Relaxed structures from a DFT study of CO adsorbed on GaN(0001), with OH on three in four of the top Ga atoms and H2O on the rest

They can include metastable forms and reference structures, such as a clean host or a free molecule. Learned potentials proposed many of the starting structures, and made any amorphous part.

A slab (CGa48H24N48O13), relaxed in r2SCAN+rVV10 with the first 57 atoms held:
134
Lattice="11.0056 0 0 -5.5028 9.5311 0 0 0 29" pbc="T T F"
H 1.828 0.011 5
H -0.904 1.588 5.001
H 1.827 3.166 5.001
H 7.331 3.188 5
H 4.599 4.765 5.001
H 7.33 6.343 5
H 1.828 6.365 5.001
H -0.904 7.942 5.001
H 1.827 9.52 5.001
N 7.339 0.003 6.021
N 4.586 1.588 5.954
N 10.085 1.588 6.021
N 1.836 3.18 6.021
N 7.339 3.174 6.02
N -0.917 4.766 5.954
N 4.582 4.765 6.021
N -3.667 6.357 6.02
N 1.836 6.351 6.021
N -0.921 7.942 6.021
N 4.586 7.942 5.954
N -3.667 9.528 6.02
Ga 3.708 0.068 6.604
Ga 0.917 1.588 6.64
Ga 6.341 1.589 6.604
Ga 3.708 3.109 6.604
Ga -1.795 3.245 6.604
Ga 0.839 4.766 6.604
Ga 6.42 4.765 6.64
Ga -1.795 6.286 6.604
Ga 3.708 6.422 6.604
Ga 0.917 7.942 6.64
Ga 6.342 7.943 6.604
Ga 3.708 9.463 6.603
N 3.668 0 8.56
N 9.171 0 8.56
N 0.917 1.589 8.56
N 6.42 1.589 8.56
N -1.834 3.177 8.56
N 3.668 3.177 8.56
N 0.917 4.766 8.56
N 6.42 4.766 8.56
N -1.834 6.354 8.56
N 3.668 6.354 8.56
N -4.586 7.943 8.56
N 0.917 7.943 8.56
Ga 1.834 0 9.198
Ga 7.337 0 9.198
Ga -0.917 1.589 9.198
Ga 4.586 1.589 9.198
Ga 1.834 3.177 9.198
Ga 7.337 3.177 9.198
Ga -0.917 4.766 9.198
Ga 4.586 4.766 9.198
Ga -3.668 6.354 9.198
Ga 1.834 6.354 9.198
Ga -0.917 7.943 9.198
Ga 4.586 7.943 9.198
N -0.912 1.601 11.132
N 1.837 3.173 11.143
N 7.336 3.163 11.145
N -0.916 4.775 11.14
N 4.586 4.769 11.143
N 7.338 6.34 11.133
N 1.829 6.357 11.141
N -0.912 7.941 11.144
N 4.584 7.955 11.135
N -3.666 9.525 11.129
N 7.325 -0.001 11.152
N 4.591 1.591 11.156
Ga 9.167 0.022 11.773
Ga 0.92 1.575 11.777
Ga 6.419 1.585 11.832
Ga -1.83 3.19 11.789
Ga 3.671 3.178 11.787
Ga 0.913 4.765 11.786
Ga 6.427 4.752 11.783
Ga -1.838 6.357 11.801
Ga 3.664 6.368 11.764
Ga -4.58 7.932 11.766
Ga 0.914 7.939 11.816
Ga -1.835 9.528 11.789
N 9.177 0.042 13.708
N 0.933 1.565 13.707
N -1.825 3.202 13.721
N 6.419 4.734 13.717
N 0.922 4.755 13.733
N -1.855 6.359 13.743
N 3.675 6.388 13.71
N 6.422 7.92 13.697
N -1.843 9.527 13.721
N 6.414 1.576 13.815
N 3.67 3.198 13.756
N 0.916 7.923 13.768
Ga 1.823 3.163 14.305
Ga 4.597 4.792 14.285
Ga 4.597 7.982 14.266
Ga -0.898 1.624 14.36
Ga 4.556 1.577 14.401
Ga 7.364 3.172 14.408
Ga -0.916 4.781 14.399
Ga 1.847 6.336 14.386
Ga 7.317 6.339 14.381
Ga -0.937 7.943 14.396
Ga -3.669 9.506 14.37
Ga 1.855 9.505 14.409
O 4.174 1.612 16.209
O -0.624 1.795 16.17
O 1.85 2.865 16.223
O 7.7 3.385 16.206
O -0.686 5.072 16.196
O 4.581 5.075 16.202
O 2.175 6.11 16.189
O 6.969 6.231 16.197
O -1.018 8.173 16.213
O 4.668 8.233 16.186
O -3.969 9.357 16.19
O 2.224 9.356 16.212
H 2.659 2.287 16.413
H 0.998 2.386 16.446
H 3.702 5.534 16.415
H 5.386 5.651 16.399
H 5.532 8.744 16.378
H 3.85 8.757 16.427
H 4.205 0.702 16.548
H 7.371 5.399 16.503
H 9.595 2.184 16.576
H 1.435 5.643 16.604
H -0.961 7.309 16.645
H -3.343 8.72 16.564
H -1.318 4.559 16.712
H 1.577 8.788 16.651
H 7.108 2.91 16.807
C 6.255 1.639 18.325
O 5.809 0.779 18.899

A slab (CGa48H24N48O13), relaxed in r2SCAN+rVV10 with the first 57 atoms held:
134
Lattice="11.0056 0 0 -5.5028 9.5311 0 0 0 29" pbc="T T F"
H 1.828 0.011 5
H -0.904 1.588 5.001
H 1.827 3.166 5.001
H 7.331 3.188 5
H 4.599 4.765 5.001
H 7.33 6.343 5
H 1.828 6.365 5.001
H -0.904 7.942 5.001
H 1.827 9.52 5.001
N 7.339 0.003 6.021
N 4.586 1.588 5.954
N 10.085 1.588 6.021
N 1.836 3.18 6.021
N 7.339 3.174 6.02
N -0.917 4.766 5.954
N 4.582 4.765 6.021
N -3.667 6.357 6.02
N 1.836 6.351 6.021
N -0.921 7.942 6.021
N 4.586 7.942 5.954
N -3.667 9.528 6.02
Ga 3.708 0.068 6.604
Ga 0.917 1.588 6.64
Ga 6.341 1.589 6.604
Ga 3.708 3.109 6.604
Ga -1.795 3.245 6.604
Ga 0.839 4.766 6.604
Ga 6.42 4.765 6.64
Ga -1.795 6.286 6.604
Ga 3.708 6.422 6.604
Ga 0.917 7.942 6.64
Ga 6.342 7.943 6.604
Ga 3.708 9.463 6.603
N 3.668 0 8.56
N 9.171 0 8.56
N 0.917 1.589 8.56
N 6.42 1.589 8.56
N -1.834 3.177 8.56
N 3.668 3.177 8.56
N 0.917 4.766 8.56
N 6.42 4.766 8.56
N -1.834 6.354 8.56
N 3.668 6.354 8.56
N -4.586 7.943 8.56
N 0.917 7.943 8.56
Ga 1.834 0 9.198
Ga 7.337 0 9.198
Ga -0.917 1.589 9.198
Ga 4.586 1.589 9.198
Ga 1.834 3.177 9.198
Ga 7.337 3.177 9.198
Ga -0.917 4.766 9.198
Ga 4.586 4.766 9.198
Ga -3.668 6.354 9.198
Ga 1.834 6.354 9.198
Ga -0.917 7.943 9.198
Ga 4.586 7.943 9.198
N -0.912 1.601 11.132
N 1.836 3.173 11.143
N 7.336 3.163 11.145
N -0.916 4.775 11.141
N 4.586 4.769 11.143
N 7.338 6.34 11.133
N 1.829 6.357 11.141
N -0.912 7.941 11.144
N 4.584 7.955 11.135
N -3.666 9.525 11.13
N 4.59 1.591 11.155
N 1.823 9.53 11.152
Ga 9.167 0.021 11.772
Ga 0.919 1.575 11.777
Ga 6.419 1.585 11.831
Ga -1.83 3.19 11.791
Ga 3.67 3.178 11.786
Ga 0.913 4.765 11.787
Ga 6.427 4.752 11.783
Ga -1.838 6.357 11.802
Ga 3.664 6.369 11.764
Ga -4.58 7.932 11.766
Ga 0.914 7.939 11.817
Ga -1.835 9.527 11.789
N 9.178 0.041 13.706
N 0.932 1.565 13.708
N -1.826 3.201 13.723
N 6.419 4.734 13.717
N 0.921 4.755 13.733
N -1.855 6.359 13.745
N 3.676 6.388 13.709
N 6.423 7.92 13.698
N -1.843 9.527 13.721
N 6.414 1.575 13.81
N 3.668 3.197 13.755
N 0.917 7.923 13.77
Ga 1.821 3.163 14.305
Ga 4.596 4.792 14.281
Ga 4.597 7.982 14.265
Ga -0.899 1.623 14.361
Ga 4.557 1.577 14.396
Ga 7.364 3.17 14.409
Ga -0.916 4.781 14.401
Ga 1.848 6.336 14.388
Ga 7.317 6.339 14.379
Ga -0.936 7.944 14.397
Ga -3.669 9.507 14.371
Ga 1.857 9.507 14.408
O 4.185 1.625 16.206
O -0.625 1.797 16.17
O 1.849 2.862 16.225
O 7.703 3.358 16.209
O -0.69 5.077 16.198
O 4.59 5.073 16.201
O 2.19 6.088 16.186
O 6.967 6.234 16.198
O -1.014 8.172 16.215
O 4.663 8.229 16.187
O -3.963 9.363 16.191
O 2.251 9.367 16.203
H 2.655 2.282 16.414
H 3.706 5.53 16.41
H 5.397 5.652 16.392
H 3.838 8.748 16.425
H 5.521 8.742 16.384
H 0.998 2.384 16.451
H 7.4 5.42 16.51
H 4.246 0.724 16.564
H 9.575 2.137 16.585
H 1.447 5.629 16.606
H -0.952 7.306 16.644
H -3.332 8.729 16.564
H -1.284 4.523 16.717
H 1.566 8.893 16.689
H 7.017 3.028 16.805
C 5.466 2.971 18.412
O 4.537 3.015 19.046

A slab (CGa48H24N48O13), relaxed in r2SCAN+rVV10 with the first 57 atoms held:
134
Lattice="11.0056 0 0 -5.5028 9.5311 0 0 0 29" pbc="T T F"
H 1.828 0.011 5
H -0.904 1.588 5.001
H 1.827 3.166 5.001
H 7.331 3.188 5
H 4.599 4.765 5.001
H 7.33 6.343 5
H 1.828 6.365 5.001
H -0.904 7.942 5.001
H 1.827 9.52 5.001
N 7.339 0.003 6.021
N 4.586 1.588 5.954
N 10.085 1.588 6.021
N 1.836 3.18 6.021
N 7.339 3.174 6.02
N -0.917 4.766 5.954
N 4.582 4.765 6.021
N -3.667 6.357 6.02
N 1.836 6.351 6.021
N -0.921 7.942 6.021
N 4.586 7.942 5.954
N -3.667 9.528 6.02
Ga 3.708 0.068 6.604
Ga 0.917 1.588 6.64
Ga 6.341 1.589 6.604
Ga 3.708 3.109 6.604
Ga -1.795 3.245 6.604
Ga 0.839 4.766 6.604
Ga 6.42 4.765 6.64
Ga -1.795 6.286 6.604
Ga 3.708 6.422 6.604
Ga 0.917 7.942 6.64
Ga 6.342 7.943 6.604
Ga 3.708 9.463 6.603
N 3.668 0 8.56
N 9.171 0 8.56
N 0.917 1.589 8.56
N 6.42 1.589 8.56
N -1.834 3.177 8.56
N 3.668 3.177 8.56
N 0.917 4.766 8.56
N 6.42 4.766 8.56
N -1.834 6.354 8.56
N 3.668 6.354 8.56
N -4.586 7.943 8.56
N 0.917 7.943 8.56
Ga 1.834 0 9.198
Ga 7.337 0 9.198
Ga -0.917 1.589 9.198
Ga 4.586 1.589 9.198
Ga 1.834 3.177 9.198
Ga 7.337 3.177 9.198
Ga -0.917 4.766 9.198
Ga 4.586 4.766 9.198
Ga -3.668 6.354 9.198
Ga 1.834 6.354 9.198
Ga -0.917 7.943 9.198
Ga 4.586 7.943 9.198
N -0.914 1.603 11.134
N 1.836 3.172 11.143
N 7.336 3.164 11.144
N -0.916 4.774 11.142
N 4.586 4.77 11.141
N 7.34 6.341 11.133
N 1.828 6.356 11.142
N -0.913 7.942 11.145
N 4.585 7.955 11.136
N -3.667 9.526 11.131
N 1.825 9.526 11.149
N 4.588 1.591 11.152
Ga 9.168 0.022 11.771
Ga 0.918 1.576 11.779
Ga 6.418 1.581 11.821
Ga -1.833 3.192 11.796
Ga 3.672 3.178 11.784
Ga 0.913 4.763 11.789
Ga 6.427 4.754 11.781
Ga -1.836 6.358 11.804
Ga 3.664 6.368 11.764
Ga -4.579 7.931 11.768
Ga 0.914 7.938 11.817
Ga -1.836 9.528 11.79
N 9.18 0.041 13.706
N 0.929 1.568 13.712
N -1.833 3.206 13.734
N 6.42 4.737 13.714
N 0.921 4.751 13.736
N -1.85 6.36 13.748
N 3.676 6.388 13.709
N 6.424 7.918 13.702
N -1.846 9.53 13.724
N 6.412 1.565 13.79
N 3.673 3.197 13.751
N 0.917 7.921 13.769
Ga 1.827 3.161 14.303
Ga 4.598 4.793 14.283
Ga 4.598 7.981 14.265
Ga -0.902 1.625 14.364
Ga 4.563 1.577 14.39
Ga 7.348 3.163 14.397
Ga -0.918 4.782 14.413
Ga 1.848 6.335 14.389
Ga 7.323 6.337 14.382
Ga -0.935 7.947 14.4
Ga -3.671 9.508 14.372
Ga 1.857 9.506 14.403
O 4.245 1.659 16.211
O -0.636 1.833 16.169
O 1.914 2.856 16.224
O 7.538 3.251 16.222
O 4.604 5.069 16.199
O -0.719 5.152 16.198
O 2.197 6.114 16.187
O 6.977 6.234 16.201
O -1.017 8.177 16.217
O 4.662 8.235 16.187
O -3.962 9.381 16.194
O 2.245 9.372 16.202
H 2.756 2.308 16.4
H 3.735 5.535 16.422
H 5.423 5.632 16.395
H 5.516 8.75 16.386
H 3.833 8.751 16.422
H 1.101 2.348 16.48
H 7.443 5.454 16.541
H 4.296 0.765 16.584
H 9.544 2.11 16.592
H 1.438 5.688 16.611
H -0.97 7.308 16.642
H -3.325 8.755 16.571
H 6.819 2.8 16.68
H 1.571 8.871 16.678
H -0.974 4.441 16.797
C -2.005 3.617 18.751
O 8.162 3.392 19.467

A slab (CGa48H24N48O13), relaxed in r2SCAN+rVV10 with the first 57 atoms held:
134
Lattice="11.0056 0 0 -5.5028 9.5311 0 0 0 29" pbc="T T F"
H 1.828 0.011 5
H -0.904 1.588 5.001
H 1.827 3.166 5.001
H 7.331 3.188 5
H 4.599 4.765 5.001
H 7.33 6.343 5
H 1.828 6.365 5.001
H -0.904 7.942 5.001
H 1.827 9.52 5.001
N 7.339 0.003 6.021
N 4.586 1.588 5.954
N 10.085 1.588 6.021
N 1.836 3.18 6.021
N 7.339 3.174 6.02
N -0.917 4.766 5.954
N 4.582 4.765 6.021
N -3.667 6.357 6.02
N 1.836 6.351 6.021
N -0.921 7.942 6.021
N 4.586 7.942 5.954
N -3.667 9.528 6.02
Ga 3.708 0.068 6.604
Ga 0.917 1.588 6.64
Ga 6.341 1.589 6.604
Ga 3.708 3.109 6.604
Ga -1.795 3.245 6.604
Ga 0.839 4.766 6.604
Ga 6.42 4.765 6.64
Ga -1.795 6.286 6.604
Ga 3.708 6.422 6.604
Ga 0.917 7.942 6.64
Ga 6.342 7.943 6.604
Ga 3.708 9.463 6.603
N 3.668 0 8.56
N 9.171 0 8.56
N 0.917 1.589 8.56
N 6.42 1.589 8.56
N -1.834 3.177 8.56
N 3.668 3.177 8.56
N 0.917 4.766 8.56
N 6.42 4.766 8.56
N -1.834 6.354 8.56
N 3.668 6.354 8.56
N -4.586 7.943 8.56
N 0.917 7.943 8.56
Ga 1.834 0 9.198
Ga 7.337 0 9.198
Ga -0.917 1.589 9.198
Ga 4.586 1.589 9.198
Ga 1.834 3.177 9.198
Ga 7.337 3.177 9.198
Ga -0.917 4.766 9.198
Ga 4.586 4.766 9.198
Ga -3.668 6.354 9.198
Ga 1.834 6.354 9.198
Ga -0.917 7.943 9.198
Ga 4.586 7.943 9.198
N 7.326 -0.001 11.148
N -0.915 1.607 11.14
N 1.838 3.171 11.141
N 7.339 3.167 11.148
N -0.92 4.771 11.147
N 4.595 4.768 11.146
N 1.833 6.349 11.133
N 7.337 6.338 11.138
N -0.917 7.94 11.141
N 4.579 7.958 11.132
N -3.666 9.529 11.127
N 4.585 1.59 11.152
Ga 9.167 0.025 11.772
Ga 0.919 1.578 11.781
Ga 6.414 1.59 11.817
Ga -1.837 3.192 11.819
Ga 3.672 3.18 11.788
Ga 6.434 4.748 11.805
Ga 0.914 4.76 11.783
Ga -1.837 6.357 11.807
Ga 3.668 6.365 11.76
Ga -4.583 7.937 11.753
Ga 0.914 7.929 11.79
Ga -1.837 9.526 11.793
N 9.169 0.046 13.719
N 0.93 1.57 13.713
N 0.927 4.748 13.723
N 3.683 6.386 13.701
N 0.921 7.902 13.727
N 6.41 7.934 13.672
N -1.848 9.519 13.729
N 6.402 1.573 13.779
N -1.84 3.208 13.77
N 3.676 3.2 13.754
N 6.434 4.726 13.754
N -1.853 6.363 13.754
Ga 1.83 3.164 14.312
Ga 4.601 4.794 14.298
Ga 4.594 7.981 14.259
Ga 1.828 9.494 14.329
Ga -0.896 1.628 14.376
Ga 4.555 1.573 14.393
Ga -0.899 4.793 14.419
Ga 1.853 6.328 14.374
Ga 7.312 6.362 14.368
Ga -0.92 7.941 14.395
Ga -3.679 9.505 14.372
Ga 7.334 3.146 14.491
O 4.202 1.648 16.201
O -0.536 1.752 16.176
O 1.916 2.86 16.219
O -0.519 5.134 16.18
O 4.584 5.111 16.206
O 2.208 6.11 16.17
O 6.927 6.477 16.162
O -0.791 8.188 16.209
O 4.682 8.246 16.182
O -3.99 9.33 16.192
O 1.989 9.361 16.177
H 5.564 8.777 16.346
H 2.756 2.301 16.395
H 3.679 5.544 16.402
H 5.346 5.733 16.4
H 1.088 2.361 16.466
C 7.616 3.164 16.528
H -3.525 8.54 16.512
H 3.892 8.737 16.488
H 1.237 8.838 16.509
H 4.268 0.766 16.597
H 1.451 5.67 16.59
H 7.39 5.744 16.617
H -0.752 7.317 16.631
H 7.455 1.212 16.804
H 9.748 1.97 16.776
H -1.217 4.828 16.775
O 7.965 4.222 17.054
O 7.643 2.09 17.288

A slab (CGa48H24N48O13), relaxed in r2SCAN+rVV10 with the first 57 atoms held:
134
Lattice="11.0056 0 0 -5.5028 9.5311 0 0 0 29" pbc="T T F"
H 1.828 0.011 5
H -0.904 1.588 5.001
H 1.827 3.166 5.001
H 7.331 3.188 5
H 4.599 4.765 5.001
H 7.33 6.343 5
H 1.828 6.365 5.001
H -0.904 7.942 5.001
H 1.827 9.52 5.001
N 7.339 0.003 6.021
N 4.586 1.588 5.954
N 10.085 1.588 6.021
N 1.836 3.18 6.021
N 7.339 3.174 6.02
N -0.917 4.766 5.954
N 4.582 4.765 6.021
N -3.667 6.357 6.02
N 1.836 6.351 6.021
N -0.921 7.942 6.021
N 4.586 7.942 5.954
N -3.667 9.528 6.02
Ga 3.708 0.068 6.604
Ga 0.917 1.588 6.64
Ga 6.341 1.589 6.604
Ga 3.708 3.109 6.604
Ga -1.795 3.245 6.604
Ga 0.839 4.766 6.604
Ga 6.42 4.765 6.64
Ga -1.795 6.286 6.604
Ga 3.708 6.422 6.604
Ga 0.917 7.942 6.64
Ga 6.342 7.943 6.604
Ga 3.708 9.463 6.603
N 3.668 0 8.56
N 9.171 0 8.56
N 0.917 1.589 8.56
N 6.42 1.589 8.56
N -1.834 3.177 8.56
N 3.668 3.177 8.56
N 0.917 4.766 8.56
N 6.42 4.766 8.56
N -1.834 6.354 8.56
N 3.668 6.354 8.56
N -4.586 7.943 8.56
N 0.917 7.943 8.56
Ga 1.834 0 9.198
Ga 7.337 0 9.198
Ga -0.917 1.589 9.198
Ga 4.586 1.589 9.198
Ga 1.834 3.177 9.198
Ga 7.337 3.177 9.198
Ga -0.917 4.766 9.198
Ga 4.586 4.766 9.198
Ga -3.668 6.354 9.198
Ga 1.834 6.354 9.198
Ga -0.917 7.943 9.198
Ga 4.586 7.943 9.198
N -0.918 1.592 11.145
N 4.583 1.593 11.141
N 1.833 3.174 11.144
N 7.34 3.169 11.134
N -0.914 4.767 11.143
N 4.585 4.774 11.137
N 7.34 6.344 11.126
N 1.828 6.356 11.146
N -0.912 7.941 11.141
N 4.583 7.962 11.146
N -3.665 9.528 11.131
N 1.83 9.522 11.158
Ga 9.167 0.018 11.806
Ga 0.918 1.577 11.781
Ga 6.414 1.59 11.794
Ga -1.834 3.185 11.801
Ga 3.671 3.182 11.778
Ga 0.913 4.764 11.797
Ga 6.428 4.757 11.772
Ga -1.836 6.353 11.792
Ga 3.667 6.371 11.771
Ga -4.576 7.932 11.767
Ga 0.908 7.933 11.82
Ga -1.832 9.53 11.787
N 3.672 0.005 13.718
N 0.93 1.57 13.712
N 6.404 1.582 13.737
N -1.836 3.189 13.739
N 3.677 3.203 13.739
N 6.424 4.743 13.695
N -1.845 6.351 13.723
N 3.68 6.391 13.714
N -4.57 7.92 13.694
N 9.166 0.033 13.794
N 0.922 4.755 13.751
N 0.905 7.919 13.781
Ga 1.839 3.164 14.304
Ga 4.608 4.794 14.28
Ga 4.619 7.965 14.309
Ga -0.891 1.635 14.404
Ga 4.574 1.587 14.376
Ga 7.34 3.166 14.394
Ga -0.93 4.779 14.403
Ga 1.853 6.337 14.401
Ga 7.337 6.333 14.371
Ga -0.954 7.939 14.411
Ga -3.656 9.512 14.357
Ga 1.81 9.527 14.354
O 6.886 0.048 16.191
O 4.271 1.714 16.197
O -0.504 1.966 16.173
O 1.942 2.878 16.215
O 7.406 3.167 16.216
O -0.892 5.069 16.207
O 4.705 5.062 16.187
O 2.271 6.215 16.187
O 7.012 6.166 16.192
O -1.297 8.05 16.205
O 4.934 8.147 16.187
O -3.84 9.311 16.19
H 5.885 8.594 16.32
H 2.787 2.337 16.394
H 5.587 5.588 16.352
H 1.114 2.364 16.454
H 7.572 5.45 16.532
H 3.888 5.566 16.453
H -3.085 8.76 16.48
H 4.399 0.846 16.607
H 6.543 2.949 16.591
H -1.224 7.17 16.605
H -0.937 4.223 16.672
H 1.528 5.894 16.714
H 4.252 8.699 16.67
H 9.884 1.581 16.809
C 7.531 0.213 17.284
O 8.748 0.125 17.451
H 6.883 0.448 18.142
